Relaxed point defects in Ba4Sb4Se11 (Pnnm)

Each is one defect in a periodic cell, named by the atoms that it adds and removes. Nearby atoms may have rearranged, and its site needn't be the most stable one. Unless it was free, the lattice is the bulk crystal's, which may come from another functional.

Sb in place of one Ba atom (Ba15Sb17Se44, charge -2, atomic moments summing to 0.5 μB), loosely relaxed in r2SCAN+rVV10:
76
Lattice="-8.901 0 0 0 0 -9.2316 0 -28.0168 0" pbc="T T T"
Sb -3.352 -23.64 -9.23
Se -2.05 -21.452 -9.196
Se -6.309 -20.672 -9.183
Sb -7.725 -18.496 -9.183
Se -3.093 -17.418 -9.19
Sb -5.201 -15.768 -9.152
Sb -8.439 -2.048 -9.206
Se -3.56 -27.25 -9.135
Se -8.004 -14.682 -9.112
Se -5.926 -10.745 -9.085
Sb -3.677 -12.089 -9.048
Se -1.657 -24.796 -7.382
Se -4.22 -14.147 -7.279
Sb -7.716 -12.013 -7.31
Se -0.387 -19.035 -7.162
Se -7.343 -3.257 -7.188
Se -8.503 -9.335 -7.071
Ba -0.646 -5.828 -6.985
Ba -5.858 -26.396 -6.913
Ba -8.309 -22.204 -6.908
Ba -3.866 -19.809 -6.852
Ba -1.2 -15.788 -6.928
Ba -5.102 -8.24 -6.902
Ba -3.148 -1.724 -6.918
Se -4.804 -23.124 -6.643
Se -2.855 -10.776 -6.595
Se -0.049 -28.013 -6.486
Se -6.143 -17.287 -6.489
Se -4.092 -4.986 -6.524
Se -0.646 -13.026 -5.197
Se -7.592 -24.713 -4.656
Sb -4.005 -12.089 -4.689
Se -6.148 -10.641 -4.736
Se -7.121 -6.692 -4.651
Sb -5.809 -4.47 -4.659
Sb -8.121 -1.905 -4.723
Se -3.536 -27.203 -4.647
Sb -0.752 -26.295 -4.588
Sb -3.26 -23.522 -4.581
Se -1.874 -21.342 -4.567
Se -6.468 -20.613 -4.57
Sb -7.796 -18.426 -4.609
Se -2.8 -17.441 -4.564
Sb -4.918 -15.906 -4.628
Se -2.383 -7.498 -4.638
Se -1.361 -3.362 -4.636
Se -5.369 -0.853 -4.628
Sb -1.068 -9.692 -4.45
Se -8.112 -14.795 -4.369
Se -8.867 -0.002 -2.768
Se -6.215 -17.192 -2.74
Se -4.118 -4.943 -2.746
Se -4.856 -23.096 -2.564
Se -2.913 -10.799 -2.621
Ba -5.796 -26.356 -2.37
Ba -5.1 -8.231 -2.391
Ba -3.037 -1.659 -2.357
Ba -8.311 -22.176 -2.253
Ba -3.887 -19.775 -2.261
Ba -7.322 -12.431 -2.303
Ba -0.607 -5.797 -2.311
Se -8.503 -9.082 -2.199
Ba -1.354 -15.757 -2.106
Se -0.362 -18.985 -2.005
Se -1.655 -24.739 -1.914
Se -7.261 -3.228 -1.899
Se -4.328 -14.078 -1.805
Se -5.338 -0.835 -0.159
Sb -0.402 -26.045 -0.052
Sb -1.148 -9.486 -0.063
Se -7.186 -24.529 -0.031
Se -0.634 -12.076 -0.009
Se -3.097 -6.906 -0.045
Se -6.908 -6.646 -0.015
Sb -4.996 -4.9 -0.036
Se -1.708 -3.509 0

Sb in place of one Se atom (Ba16Sb17Se43, charge +1), loosely relaxed in r2SCAN+rVV10:
76
Lattice="-8.901 0 0 0 0 -9.2316 0 -28.0168 0" pbc="T T T"
Se -7.221 -24.53 -9.228
Se -2.04 -21.443 -9.225
Se -6.307 -20.701 -9.206
Sb -7.693 -18.519 -9.2
Sb -5.236 -15.809 -9.221
Se -8.018 -14.853 -9.23
Se -0.926 -13.179 -9.227
Se -5.795 -10.704 -9.179
Se -3.711 -27.468 -9.079
Se -6.942 -6.489 -9.121
Sb -5.327 -4.52 -9.096
Se -1.703 -3.639 -9.078
Sb -6.629 -2.388 -7.587
Se -1.744 -24.865 -7.358
Se -4.445 -14.025 -7.372
Se -0.406 -18.921 -7.192
Se -8.608 -9.171 -7.204
Ba -1.354 -15.697 -6.957
Ba -8.335 -22.139 -6.929
Ba -3.876 -19.821 -6.883
Ba -7.539 -12.402 -6.935
Ba -5.083 -8.26 -6.908
Ba -0.656 -6.009 -6.915
Ba -5.762 -26.248 -6.817
Ba -2.879 -1.655 -6.754
Se -4.03 -4.939 -6.685
Se -4.793 -23.051 -6.638
Se -8.766 -28.005 -6.483
Se -6.093 -17.249 -6.531
Se -2.855 -10.803 -6.472
Sb -0.713 -26.175 -4.784
Se -7.574 -24.6 -4.65
Se -0.943 -13.244 -4.671
Se -7.086 -6.72 -4.652
Sb -5.721 -4.554 -4.691
Sb -3.23 -23.465 -4.607
Se -1.842 -21.309 -4.585
Se -6.499 -20.571 -4.587
Sb -7.809 -18.382 -4.609
Se -2.714 -17.553 -4.631
Sb -4.806 -16.026 -4.639
Sb -4.152 -12.003 -4.579
Se -6.241 -10.468 -4.587
Sb -1.16 -9.677 -4.602
Se -2.492 -7.479 -4.608
Se -1.182 -3.396 -4.606
Se -3.426 -27.187 -4.536
Se -8.006 -14.771 -4.539
Se -5.23 -0.839 -4.53
Sb -8.011 -1.813 -4.378
Se -8.862 -27.882 -2.802
Se -6.1 -17.222 -2.745
Se -2.878 -10.754 -2.689
Se -4.149 -4.87 -2.705
Se -4.839 -23.032 -2.567
Ba -5.74 -26.188 -2.371
Ba -8.352 -22.143 -2.251
Ba -3.876 -19.799 -2.311
Ba -1.4 -15.657 -2.285
Ba -7.575 -12.351 -2.257
Ba -5.106 -8.185 -2.309
Ba -0.627 -5.918 -2.29
Ba -2.914 -1.732 -2.339
Se -0.344 -18.899 -2.029
Se -8.533 -9.1 -2.031
Se -7.311 -3.256 -2.033
Se -1.729 -24.844 -1.887
Se -4.496 -14.013 -1.851
Se -5.524 -0.951 -0.402
Sb -8.699 -1.951 -0.272
Sb -3.382 -23.597 -0.072
Sb -0.414 -26.052 0
Se -3.15 -17.33 -0.036
Sb -3.715 -12.251 -0.001
Sb -1.253 -9.542 -0.04
Se -2.659 -7.357 -0.019

Sb in place of one Se atom (Ba16Sb17Se43, charge +3), loosely relaxed in r2SCAN+rVV10:
76
Lattice="-8.901 0 0 0 0 -9.2316 0 -28.0168 0" pbc="T T T"
Sb -0.411 -26.054 -9.192
Se -7.224 -24.53 -9.23
Se -2.067 -21.481 -9.184
Se -6.349 -20.735 -9.183
Se -6.028 -10.501 -9.152
Se -1.818 -3.538 -9.172
Sb -8.608 -2.026 -9.153
Se -3.623 -27.507 -9.083
Sb -3.589 -12.345 -8.997
Se -7.136 -6.76 -9.033
Sb -5.411 -3.966 -9.03
Sb -7.848 -8.99 -7.963
Se -4.511 -14.11 -7.394
Se -1.742 -24.91 -7.297
Se -0.441 -18.921 -7.191
Se -7.314 -3.283 -7.249
Ba -1.455 -15.72 -6.96
Ba -5.775 -26.291 -6.852
Ba -8.381 -22.239 -6.911
Ba -3.943 -19.894 -6.861
Ba -7.5 -12.586 -6.886
Ba -0.668 -5.658 -6.858
Ba -4.708 -8.015 -6.802
Se -2.759 -10.766 -6.713
Ba -2.918 -1.608 -6.738
Se -4.816 -23.102 -6.599
Se -4.028 -4.737 -6.576
Se -6.129 -17.241 -6.487
Se -8.805 0.002 -6.397
Sb -7.902 -18.448 -4.822
Sb -4.049 -12.025 -4.84
Se -0.934 -13.249 -4.662
Se -6.132 -10.497 -4.723
Se -7.025 -6.67 -4.663
Se -3.491 -27.148 -4.569
Sb -0.716 -26.178 -4.607
Se -7.559 -24.651 -4.616
Sb -3.241 -23.489 -4.569
Se -1.867 -21.315 -4.57
Se -6.548 -20.582 -4.61
Se -2.754 -17.578 -4.634
Sb -4.827 -16.041 -4.585
Se -8.036 -14.829 -4.552
Se -2.385 -7.38 -4.574
Sb -5.689 -4.445 -4.553
Se -5.28 -0.821 -4.624
Sb -1.109 -9.602 -4.466
Se -1.174 -3.324 -4.514
Sb -8.03 -1.703 -4.492
Se -2.859 -10.715 -2.861
Se -8.82 -27.967 -2.68
Se -6.121 -17.252 -2.69
Se -4.855 -23.082 -2.535
Se -4.147 -4.845 -2.501
Ba -7.499 -12.374 -2.358
Ba -2.93 -1.618 -2.401
Ba -5.749 -26.28 -2.339
Ba -3.89 -19.888 -2.288
Ba -1.409 -15.726 -2.312
Se -8.542 -9.081 -2.286
Ba -5.088 -8.078 -2.321
Ba -0.643 -5.782 -2.269
Ba -8.383 -22.186 -2.242
Se -0.404 -18.918 -1.963
Se -1.739 -24.881 -1.853
Se -4.414 -13.924 -1.901
Se -7.284 -3.349 -1.716
Sb -5.358 -15.871 -0.387
Sb -1.287 -9.599 -0.318
Se -5.355 -1.105 -0.308
Se -3.27 -17.332 -0.062
Se -0.892 -13.008 -0.066
Sb -3.399 -23.642 0
Sb -7.693 -18.559 -0.004
Se -8.068 -14.831 -0.008
Se -2.516 -7.368 -0.011

Sb in place of one Se atom (Ba16Sb17Se43, charge -1), loosely relaxed in r2SCAN+rVV10:
76
Lattice="-8.901 0 0 0 0 -9.2316 0 -28.0168 0" pbc="T T T"
Se -3.528 -27.235 -9.179
Se -2.005 -21.447 -9.219
Se -6.27 -20.687 -9.201
Sb -7.679 -18.507 -9.206
Sb -5.164 -15.779 -9.16
Se -0.907 -13.22 -9.196
Se -6.885 -6.525 -9.199
Se -1.77 -3.518 -9.209
Sb -8.579 -1.995 -9.205
Se -5.754 -10.722 -9.115
Se -1.601 -24.767 -7.363
Se -4.328 -14.062 -7.374
Se -7.312 -3.22 -7.305
Se -0.37 -18.945 -7.185
Sb -8.449 -9.174 -7.198
Ba -1.323 -15.702 -6.962
Ba -5.814 -26.351 -6.897
Ba -8.283 -22.153 -6.924
Ba -3.833 -19.857 -6.883
Ba -7.398 -12.525 -6.907
Ba -4.955 -8.145 -6.881
Ba -0.658 -5.831 -6.939
Ba -3.109 -1.663 -6.875
Se -4.763 -23.127 -6.644
Se -4.089 -4.849 -6.639
Se -0.012 -28.005 -6.458
Se -6.085 -17.321 -6.519
Se -2.857 -10.835 -6.446
Sb -1.084 -9.623 -4.831
Se -7.566 -24.682 -4.654
Sb -4.801 -16.025 -4.667
Se -0.911 -13.266 -4.676
Se -3.537 -27.166 -4.604
Sb -0.749 -26.215 -4.614
Sb -3.211 -23.515 -4.584
Se -1.823 -21.344 -4.583
Se -6.449 -20.609 -4.594
Sb -7.757 -18.403 -4.609
Se -2.698 -17.553 -4.636
Se -6.228 -10.44 -4.578
Se -2.465 -7.441 -4.614
Se -7.055 -6.653 -4.635
Sb -5.704 -4.473 -4.621
Se -1.333 -3.3 -4.556
Sb -8.134 -1.801 -4.614
Se -5.359 -0.81 -4.606
Se -7.984 -14.802 -4.47
Sb -4.172 -12.002 -4.513
Se -8.877 -27.993 -2.766
Se -6.063 -17.273 -2.759
Se -4.816 -23.109 -2.565
Se -2.932 -10.825 -2.568
Se -4.139 -4.873 -2.571
Ba -5.796 -26.325 -2.344
Ba -8.283 -22.139 -2.26
Ba -3.844 -19.836 -2.308
Ba -1.385 -15.668 -2.267
Ba -5.088 -8.184 -2.29
Ba -0.617 -5.888 -2.297
Ba -3.086 -1.645 -2.315
Ba -7.614 -12.271 -2.233
Se -0.332 -18.917 -2.021
Se -8.53 -9.07 -2.036
Se -1.592 -24.747 -1.904
Se -4.51 -14.062 -1.871
Se -7.314 -3.224 -1.862
Sb -3.625 -12.164 -0.196
Sb -1.318 -9.471 -0.1
Sb -0.32 -25.993 -0.014
Se -7.13 -24.462 -0.01
Sb -3.324 -23.628 -0.006
Se -3.105 -17.371 -0.03
Se -7.966 -14.891 -0.015
Se -2.689 -7.239 -0.037
Sb -5.553 -4.359 -0.001
Se -5.378 -0.735 -0.037

Sb in place of one Se atom (Ba16Sb17Se43, charge +2, atomic moments summing to 0.6 μB), loosely relaxed in r2SCAN+rVV10:
76
Lattice="-8.901 0 0 0 0 -9.2316 0 -28.0168 0" pbc="T T T"
Sb -0.397 -26.054 -9.196
Se -7.208 -24.532 -9.222
Sb -3.379 -23.637 -9.206
Se -2.026 -21.491 -9.182
Se -6.282 -20.771 -9.176
Se -1.826 -3.524 -9.179
Sb -8.621 -2.01 -9.152
Se -3.62 -27.477 -9.087
Sb -3.61 -12.306 -9.095
Se -7.18 -6.675 -9.129
Se -6.094 -10.438 -9.009
Sb -5.495 -4.076 -9.011
Sb -7.978 -8.87 -7.94
Se -4.507 -14.086 -7.438
Se -1.714 -24.897 -7.301
Se -0.361 -18.913 -7.19
Se -7.349 -3.269 -7.236
Ba -1.404 -15.697 -6.998
Ba -5.783 -26.303 -6.856
Ba -8.337 -22.207 -6.908
Ba -3.884 -19.867 -6.865
Ba -7.58 -12.584 -6.929
Ba -0.704 -5.674 -6.879
Ba -4.771 -8.064 -6.81
Ba -2.965 -1.615 -6.759
Se -2.779 -10.754 -6.724
Se -4.784 -23.111 -6.602
Se -4.07 -4.758 -6.582
Se -6.064 -17.248 -6.487
Se -8.831 -28.009 -6.391
Sb -4.108 -12.023 -4.886
Sb -7.823 -18.417 -4.786
Se -6.198 -10.502 -4.697
Se -7.052 -6.65 -4.659
Se -3.504 -27.152 -4.571
Sb -0.726 -26.173 -4.584
Se -7.552 -24.664 -4.615
Sb -3.214 -23.501 -4.562
Se -1.833 -21.336 -4.571
Se -6.496 -20.587 -4.609
Se -2.682 -17.573 -4.637
Sb -4.761 -16.04 -4.584
Se -8.001 -14.809 -4.579
Se -0.925 -13.258 -4.571
Se -2.418 -7.389 -4.604
Se -5.306 -0.812 -4.616
Sb -1.131 -9.615 -4.514
Sb -5.715 -4.44 -4.546
Se -1.216 -3.315 -4.523
Sb -8.062 -1.71 -4.495
Se -2.883 -10.734 -2.912
Se -8.838 -27.971 -2.678
Se -6.05 -17.269 -2.705
Se -4.827 -23.089 -2.538
Se -4.178 -4.862 -2.498
Ba -2.974 -1.633 -2.385
Ba -5.745 -26.282 -2.326
Ba -3.835 -19.866 -2.285
Ba -1.333 -15.74 -2.266
Ba -7.529 -12.394 -2.261
Se -8.586 -9.089 -2.298
Ba -5.142 -8.128 -2.308
Ba -0.684 -5.794 -2.291
Ba -8.33 -22.172 -2.243
Se -0.323 -18.949 -1.963
Se -4.403 -13.937 -1.955
Se -1.711 -24.873 -1.856
Se -7.31 -3.327 -1.722
Sb -5.292 -15.833 -0.336
Sb -1.354 -9.56 -0.329
Se -5.352 -1.098 -0.251
Se -3.181 -17.371 -0.051
Sb -7.611 -18.568 0
Se -7.916 -14.902 -0.033
Se -1.056 -13.125 -0.029
Se -2.598 -7.32 -0.03

Se in place of one Ba atom (Ba15Sb16Se45, charge +2), loosely relaxed in r2SCAN+rVV10:
76
Lattice="-8.901 0 0 0 0 -9.2316 0 -28.0168 0" pbc="T T T"
Sb -0.442 -26.045 -9.21
Se -1.885 -3.556 -9.187
Sb -8.688 -2.038 -9.171
Se -3.654 -27.408 -9.11
Sb -5.173 -15.844 -9.074
Se -5.675 -10.742 -9.132
Sb -5.631 -4.234 -8.915
Se -0.253 -12.802 -8.75
Se -8.006 -8.358 -7.76
Se -4.066 -14.082 -7.404
Se -1.756 -24.856 -7.336
Se -0.463 -19.067 -7.287
Se -7.432 -3.287 -7.216
Se -7.732 -12.051 -6.969
Ba -5.904 -26.379 -6.872
Ba -8.395 -22.229 -6.938
Ba -3.97 -19.856 -6.934
Ba -0.989 -15.864 -6.926
Ba -4.806 -8.296 -6.898
Ba -0.803 -5.69 -6.887
Ba -3.111 -1.651 -6.786
Se -6.259 -17.141 -6.711
Se -4.882 -23.127 -6.642
Se -2.559 -10.747 -6.631
Se -4.161 -4.887 -6.59
Se -0.061 -0.051 -6.385
Se -0.265 -12.888 -5.245
Se -2.907 -17.493 -4.772
Sb -4.99 -15.921 -4.81
Sb -3.834 -12.098 -4.819
Se -5.925 -10.635 -4.706
Se -3.626 -27.197 -4.578
Sb -0.848 -26.215 -4.587
Se -7.657 -24.719 -4.629
Sb -3.309 -23.51 -4.601
Se -1.933 -21.332 -4.615
Se -6.55 -20.593 -4.603
Sb -0.974 -9.542 -4.603
Se -2.46 -7.456 -4.59
Se -7.077 -6.761 -4.641
Se -5.432 -0.859 -4.595
Sb -7.929 -18.469 -4.481
Sb -5.769 -4.561 -4.5
Se -1.376 -3.334 -4.512
Sb -8.2 -1.759 -4.474
Se -8.061 -14.768 -4.276
Se -6.236 -17.123 -2.857
Se -2.394 -10.927 -2.876
Se -0.08 -28.01 -2.681
Se -4.917 -23.128 -2.573
Se -4.236 -4.992 -2.458
Ba -3.964 -19.873 -2.353
Ba -4.95 -8.325 -2.374
Ba -5.853 -26.342 -2.322
Ba -8.416 -22.246 -2.285
Ba -1.669 -15.799 -2.332
Ba -7.363 -12.299 -2.281
Ba -0.711 -5.782 -2.322
Ba -3.161 -1.685 -2.332
Se -8.416 -9 -2.226
Se -0.431 -18.972 -2.125
Se -1.745 -24.866 -1.887
Se -4.427 -13.966 -1.885
Se -7.346 -3.324 -1.732
Se -8.176 -14.828 -0.301
Sb -0.943 -9.47 -0.12
Se -2.539 -7.46 -0.089
Se -5.432 -0.987 -0.072
Se -7.253 -24.517 -0.006
Sb -3.456 -23.658 -0.013
Se -2.122 -21.498 -0.005
Se -6.38 -20.696 -0.042
Sb -7.77 -18.547 -0.004
Se -3.147 -17.42 -0.001
Sb -3.607 -12.244 -0.016
Se -7.006 -6.711 -0.019

Se in place of one Ba atom (Ba15Sb16Se45, charge -2), loosely relaxed in r2SCAN+rVV10:
76
Lattice="-8.901 0 0 0 0 -9.2316 0 -28.0168 0" pbc="T T T"
Se -3.519 -27.238 -9.151
Sb -3.284 -23.599 -9.223
Se -1.93 -21.444 -9.217
Se -6.152 -20.819 -9.208
Sb -7.528 -18.567 -9.159
Sb -3.811 -12.17 -9.18
Se -5.816 -10.597 -9.161
Sb -1.367 -9.436 -9.212
Se -1.785 -3.502 -9.208
Sb -8.594 -1.976 -9.174
Sb -5.06 -15.926 -9.121
Se -0.934 -12.666 -9.062
Se -7.74 -13.544 -8.287
Se -1.561 -24.777 -7.377
Se -4.287 -14.086 -7.345
Se -7.348 -3.227 -7.283
Se -0.268 -18.944 -7.185
Se -8.721 -9 -7.206
Ba -1.144 -15.515 -6.975
Ba -5.812 -26.346 -6.895
Ba -8.215 -22.134 -6.923
Ba -3.767 -19.79 -6.906
Ba -5.195 -8.215 -6.887
Ba -0.723 -5.871 -6.941
Ba -3.15 -1.7 -6.875
Se -4.697 -23.124 -6.643
Se -4.147 -4.893 -6.624
Se -0.033 -27.987 -6.464
Se -6.057 -17.283 -6.54
Se -2.977 -10.716 -6.503
Se -2.636 -17.509 -4.716
Sb -4.771 -15.992 -4.697
Sb -4.346 -11.911 -4.655
Sb -1.2 -9.676 -4.654
Sb -8.145 -1.802 -4.668
Se -3.526 -27.169 -4.618
Sb -0.738 -26.208 -4.575
Se -7.547 -24.682 -4.646
Sb -3.144 -23.527 -4.584
Se -1.769 -21.348 -4.599
Se -6.377 -20.605 -4.594
Se -0.913 -13.248 -4.585
Se -2.518 -7.445 -4.61
Se -7.14 -6.606 -4.6
Sb -5.758 -4.453 -4.633
Se -1.352 -3.291 -4.565
Se -5.367 -0.801 -4.601
Sb -7.717 -18.396 -4.535
Se -6.372 -10.365 -4.546
Se -8.075 -14.885 -4.336
Se -8.853 -28.004 -2.766
Se -5.945 -17.293 -2.777
Se -2.925 -10.796 -2.77
Se -4.753 -23.106 -2.58
Se -4.193 -4.853 -2.569
Ba -5.766 -26.309 -2.348
Ba -8.207 -22.12 -2.267
Ba -3.737 -19.807 -2.323
Ba -1.625 -15.498 -2.322
Ba -5.101 -8.228 -2.319
Ba -0.684 -5.895 -2.283
Ba -3.074 -1.633 -2.32
Ba -7.616 -12.349 -2.204
Se -0.203 -18.892 -2.011
Se -8.649 -9.089 -2.013
Se -1.551 -24.744 -1.917
Se -4.608 -14.012 -1.775
Se -7.333 -3.194 -1.84
Se -8.041 -15.523 -0.319
Se -5.377 -0.731 -0.065
Sb -0.301 -26.013 -0.035
Se -7.111 -24.48 -0.014
Se -2.917 -17.411 -0.024
Se -2.76 -7.174 -0.012
Se -6.963 -6.542 -0.016
Sb -5.591 -4.409 -0.036

Se in place of one Ba atom (Ba15Sb16Se45, charge +1, atomic moments summing to 0.6 μB), loosely relaxed in r2SCAN+rVV10:
76
Lattice="-8.901 0 0 0 0 -9.2316 0 -28.0168 0" pbc="T T T"
Se -3.603 -27.276 -9.165
Se -3.152 -17.433 -9.22
Sb -3.621 -12.213 -9.162
Se -6.9 -6.635 -9.199
Se -1.813 -3.526 -9.213
Sb -8.605 -2.019 -9.215
Sb -5.158 -15.82 -9.116
Se -5.729 -10.773 -9.058
Sb -5.621 -4.387 -9.125
Se -0.295 -12.821 -8.677
Se -1.7 -24.812 -7.36
Se -4.08 -14.116 -7.37
Se -0.456 -19.069 -7.261
Se -8.339 -8.704 -7.343
Se -7.33 -3.257 -7.303
Ba -8.368 -22.235 -6.957
Ba -5.888 -26.372 -6.905
Ba -3.96 -19.882 -6.93
Ba -1.002 -15.856 -6.907
Se -7.725 -12.162 -6.903
Ba -4.944 -8.235 -6.898
Ba -0.723 -5.702 -6.913
Ba -3.166 -1.664 -6.863
Se -4.852 -23.135 -6.673
Se -6.297 -17.17 -6.655
Se -4.121 -4.931 -6.651
Se -2.629 -10.762 -6.591
Se -0.069 -0.049 -6.461
Se -0.301 -12.941 -5.185
Se -2.9 -17.495 -4.775
Sb -5.001 -15.939 -4.783
Sb -3.888 -12.075 -4.752
Sb -0.842 -26.239 -4.664
Se -7.657 -24.72 -4.666
Se -6.002 -10.629 -4.672
Se -3.625 -27.194 -4.606
Sb -3.295 -23.51 -4.629
Se -1.912 -21.334 -4.629
Se -6.534 -20.611 -4.626
Sb -7.889 -18.465 -4.57
Sb -0.997 -9.545 -4.588
Se -2.436 -7.446 -4.592
Se -7.074 -6.738 -4.635
Sb -5.703 -4.556 -4.578
Se -5.435 -0.85 -4.62
Se -1.4 -3.322 -4.528
Sb -8.22 -1.78 -4.545
Se -8.069 -14.807 -4.199
Se -6.215 -17.168 -2.832
Se -2.486 -10.933 -2.828
Se -0.079 -28.006 -2.747
Se -4.895 -23.13 -2.59
Se -4.148 -4.971 -2.541
Ba -5.869 -26.352 -2.35
Ba -3.948 -19.878 -2.368
Ba -8.389 -22.232 -2.305
Ba -1.677 -15.828 -2.312
Ba -4.987 -8.254 -2.342
Ba -0.622 -5.796 -2.294
Ba -3.182 -1.657 -2.316
Ba -7.402 -12.29 -2.232
Se -0.424 -18.977 -2.128
Se -8.437 -9.048 -2.122
Se -1.688 -24.813 -1.926
Se -4.435 -13.991 -1.831
Se -7.299 -3.258 -1.842
Se -8.196 -14.832 -0.26
Sb -3.41 -23.665 -0.064
Se -2.568 -7.407 -0.061
Sb -0.397 -26 -0.013
Se -7.203 -24.479 -0.033
Se -2.105 -21.48 -0.027
Se -6.38 -20.666 -0.048
Sb -7.792 -18.524 -0.023
Sb -1.023 -9.461 0
Se -5.436 -0.791 -0.043

Se in place of one Ba atom (Ba15Sb16Se45, charge -1, atomic moments summing to 0.7 μB), loosely relaxed in r2SCAN+rVV10:
76
Lattice="-8.901 0 0 0 0 -9.2316 0 -28.0168 0" pbc="T T T"
Se -1.972 -21.437 -9.229
Se -6.216 -20.77 -9.221
Sb -7.597 -18.577 -9.192
Se -2.97 -17.415 -9.212
Se -5.765 -10.555 -9.202
Sb -1.336 -9.435 -9.211
Se -1.785 -3.519 -9.203
Sb -8.596 -1.993 -9.173
Se -3.527 -27.24 -9.148
Sb -5.033 -15.834 -9.07
Se -1.004 -12.901 -9.141
Se -7.752 -13.411 -8.166
Se -1.587 -24.772 -7.375
Se -4.338 -14.01 -7.336
Se -7.336 -3.227 -7.278
Se -0.333 -18.923 -7.22
Se -8.685 -9.043 -7.182
Ba -5.823 -26.357 -6.896
Ba -8.262 -22.152 -6.927
Ba -3.802 -19.832 -6.893
Ba -1.111 -15.54 -6.934
Ba -5.148 -8.198 -6.88
Ba -0.679 -5.86 -6.939
Ba -3.149 -1.702 -6.872
Se -4.724 -23.123 -6.651
Se -6.062 -17.287 -6.594
Se -4.123 -4.904 -6.626
Se -0.038 -27.994 -6.467
Se -2.931 -10.759 -6.494
Se -7.565 -24.683 -4.653
Se -2.68 -17.498 -4.716
Sb -4.803 -15.979 -4.734
Sb -1.151 -9.677 -4.694
Sb -8.146 -1.796 -4.663
Se -3.536 -27.167 -4.618
Sb -0.747 -26.222 -4.579
Sb -3.179 -23.527 -4.589
Se -1.801 -21.343 -4.6
Se -6.418 -20.59 -4.597
Sb -4.302 -11.916 -4.613
Se -6.332 -10.38 -4.558
Se -2.473 -7.463 -4.621
Se -7.12 -6.621 -4.604
Sb -5.73 -4.465 -4.632
Se -1.342 -3.299 -4.56
Se -5.365 -0.808 -4.598
Sb -7.763 -18.401 -4.534
Se -0.933 -13.289 -4.549
Se -8.066 -14.887 -4.298
Se -8.857 -28.001 -2.761
Se -6.011 -17.254 -2.8
Se -2.9 -10.786 -2.732
Se -4.78 -23.098 -2.581
Se -4.175 -4.858 -2.56
Ba -5.773 -26.315 -2.349
Ba -8.255 -22.159 -2.28
Ba -3.798 -19.829 -2.34
Ba -1.557 -15.589 -2.294
Ba -5.073 -8.189 -2.343
Ba -0.652 -5.884 -2.283
Ba -3.071 -1.631 -2.316
Ba -7.601 -12.312 -2.216
Se -0.268 -18.896 -2.058
Se -8.608 -9.095 -1.991
Se -1.581 -24.753 -1.922
Se -4.555 -14.026 -1.785
Se -7.325 -3.202 -1.84
Se -7.818 -15.355 -0.269
Se -5.381 -0.735 -0.066
Sb -0.315 -25.998 -0.032
Se -7.123 -24.469 -0.016
Sb -3.295 -23.619 -0.001
Sb -3.781 -12.117 -0.013
Se -2.709 -7.22 -0.008
Se -6.934 -6.549 -0.014
Sb -5.595 -4.39 -0.027

Se in place of one Sb atom (Ba16Sb15Se45, charge +1), relaxed in r2SCAN+rVV10:
76
Lattice="-8.901 0 0 0 0 -9.2316 0 -28.0168 0" pbc="T T T"
Se -3.52 -27.239 -9.193
Se -6.434 -20.524 -9.217
Se -7.982 -14.872 -9.229
Sb -3.674 -12.184 -9.195
Se -5.769 -10.687 -9.189
Sb -5.574 -4.376 -9.218
Se -1.773 -3.561 -9.221
Sb -8.595 -2.022 -9.22
Se -1.623 -24.77 -7.375
Se -4.457 -14.055 -7.413
Se -7.305 -3.238 -7.326
Se -0.286 -18.854 -7.201
Se -8.592 -9.12 -7.212
Ba -1.368 -15.624 -6.982
Ba -0.612 -5.853 -6.959
Ba -5.804 -26.373 -6.92
Ba -8.311 -22.243 -6.916
Ba -3.832 -19.869 -6.889
Ba -7.536 -12.337 -6.946
Ba -5.061 -8.145 -6.926
Ba -3.101 -1.681 -6.89
Se -4.778 -23.093 -6.685
Se -4.083 -4.903 -6.658
Se -6.054 -17.288 -6.497
Se -2.852 -10.793 -6.506
Se 0.001 0.002 -6.469
Se -7.558 -24.691 -4.673
Sb -7.673 -18.417 -4.676
Se -3.534 -27.159 -4.625
Sb -0.742 -26.24 -4.637
Sb -3.253 -23.473 -4.598
Se -1.813 -21.308 -4.599
Se -6.423 -20.621 -4.626
Se -2.625 -17.581 -4.642
Sb -4.736 -16.042 -4.623
Se -7.974 -14.797 -4.6
Se -0.909 -13.259 -4.643
Sb -4.152 -11.984 -4.621
Se -6.222 -10.437 -4.607
Sb -1.116 -9.622 -4.592
Se -2.448 -7.452 -4.625
Se -7.076 -6.677 -4.647
Sb -5.696 -4.498 -4.643
Se -1.315 -3.31 -4.571
Sb -8.125 -1.798 -4.604
Se -5.347 -0.812 -4.626
Se -8.873 -27.987 -2.774
Se -6.052 -17.275 -2.771
Se -2.86 -10.783 -2.721
Se -4.136 -4.881 -2.591
Se -4.831 -23.059 -2.546
Ba -5.777 -26.339 -2.357
Ba -8.308 -22.228 -2.315
Ba -3.842 -19.839 -2.338
Ba -1.348 -15.621 -2.288
Ba -7.533 -12.322 -2.277
Ba -5.059 -8.131 -2.348
Ba -0.604 -5.836 -2.31
Ba -3.082 -1.651 -2.331
Se -8.538 -9.111 -2.051
Se -0.235 -18.858 -1.996
Se -1.619 -24.755 -1.914
Se -4.436 -14.01 -1.867
Se -7.292 -3.216 -1.871
Sb -5.194 -15.788 -0.075
Se -5.369 -0.741 -0.053
Sb -0.312 -25.977 -0.024
Se -7.125 -24.428 -0.035
Sb -3.301 -23.62 -0.025
Se -1.995 -21.408 -0.005
Se -7.848 -18.612 0
Se -3.115 -17.343 -0.048
Se -0.882 -13.184 -0.015
Sb -1.252 -9.502 -0.028
Se -2.623 -7.327 -0.035
Se -6.9 -6.559 -0.012
